Relaxed structures: Au3In2 with Pd on 6 of 12 Au sites and Sb on 2 of 8 In sites

The cell and atoms relaxed within their starting symmetry. The learned potential PET-MAD chose the sites of any additives.

The crystal (Au6In6Pd6Sb2), relaxed in r2SCAN:
{"group": "C2/m", "cell": {"a": 11.139, "b": 9.095, "c": 9.653, "beta": 125.1}, "sites": [["Au", "4h", 0, 0.262, 0.5], ["Au", "4i", 0.1838, 0.5, 0.6864], ["Au", "4i", 0.228, 0.5, 0.0047], ["In", "4i", 0.0775, 0.5, 0.3287], ["In", "8j", 0.1642, 0.2633, 0.1603], ["Pd", "4i", 0.1652, 0, 0.645], ["Pd", "8j", 0.0784, 0.2413, 0.8318], ["Sb", "4i", 0.0737, 0, 0.3237]]}
